Relaxed structures: I4mm BaSrTi2O6(100) [perovskite (110)] on Pbam Bi2Al4O9(010)

1 cell of BaSrTi2O6(100) on 1 of Bi2Al4O9(010), with [010] along [001]; the film is strained by +1.8% and −2.9% in the plane and +1.4% along its normal. The learned potential PET-MAD placed the film on the substrate, for up to three pairs of terminations. DFT then relaxed up to 6 Å on each side of the interface, with the rest of the substrate held and the rest of the film rigid, and the same atoms of each slab alone.

The strained slab of I4mm BaSrTi2O6(100) [perovskite (110)] alone (7 Ba, 42 O, 7 Sr and 14 Ti atoms), relaxed in r2SCAN+rVV10:
70
Lattice="5.6766 0 0 0 7.6954 0 0 0 33.6" pbc="T T F"
O 2.065 0.018 7.256
O 4.552 4.135 7.255
O 0.459 2.077 8.242
Ba 3.291 2.092 8.2
Ti 0.751 0.146 8.408
Ti 0.179 4.005 8.428
O 0.445 5.931 8.409
Sr 3.302 5.921 8.456
O 4.554 0.173 9.647
O 2.022 4.004 9.62
O 1.77 0.23 9.905
O 4.811 3.914 9.911
O 3.284 5.927 11.119
Ti 3.373 0.169 11.175
Sr 0.474 2.071 11.214
O 3.26 2.083 11.178
Ti 3.25 3.995 11.202
Ba 0.461 5.928 11.195
O 4.712 0.164 12.517
O 1.843 4.01 12.53
O 1.892 0.133 12.618
O 4.643 4.035 12.599
O 0.454 2.091 13.859
O 0.438 5.939 13.906
Ti 0.493 0.132 14.035
Ba 3.317 2.066 13.975
Ti 0.493 3.978 14.034
Sr 3.33 5.91 14.004
O 1.845 0.168 15.31
O 4.739 0.172 15.326
O 1.848 4.002 15.308
O 4.735 4 15.321
O 3.277 2.091 16.734
O 3.292 5.939 16.687
Sr 0.492 2.062 16.831
Ba 0.478 5.914 16.802
Ti 3.332 0.13 16.861
Ti 3.332 3.98 16.862
O 1.897 0.153 18.148
O 4.686 0.154 18.136
O 4.684 4.015 18.138
O 1.901 4.019 18.153
O 0.454 2.091 19.514
Ba 3.317 2.066 19.629
O 0.438 5.939 19.561
Ti 0.493 0.132 19.689
Ti 0.493 3.978 19.689
Sr 3.33 5.91 19.659
O 1.845 0.168 20.965
O 4.739 0.172 20.981
O 1.848 4.002 20.963
O 4.735 4 20.976
Ti 3.247 0.172 22.442
Sr 0.482 2.071 22.406
O 3.286 2.084 22.387
Ti 3.393 3.98 22.444
Ba 0.469 5.925 22.393
O 3.3 5.931 22.39
O 4.782 0.219 23.691
O 1.823 3.944 23.687
O 2.013 0.163 23.895
O 4.596 3.998 23.892
Sr 3.305 5.932 25.128
Ti 0.163 0.142 25.185
Ti 0.777 4.021 25.185
O 0.466 5.93 25.172
O 0.467 2.082 25.318
Ba 3.308 2.079 25.408
O 4.537 0.024 26.347
O 2.083 4.138 26.345
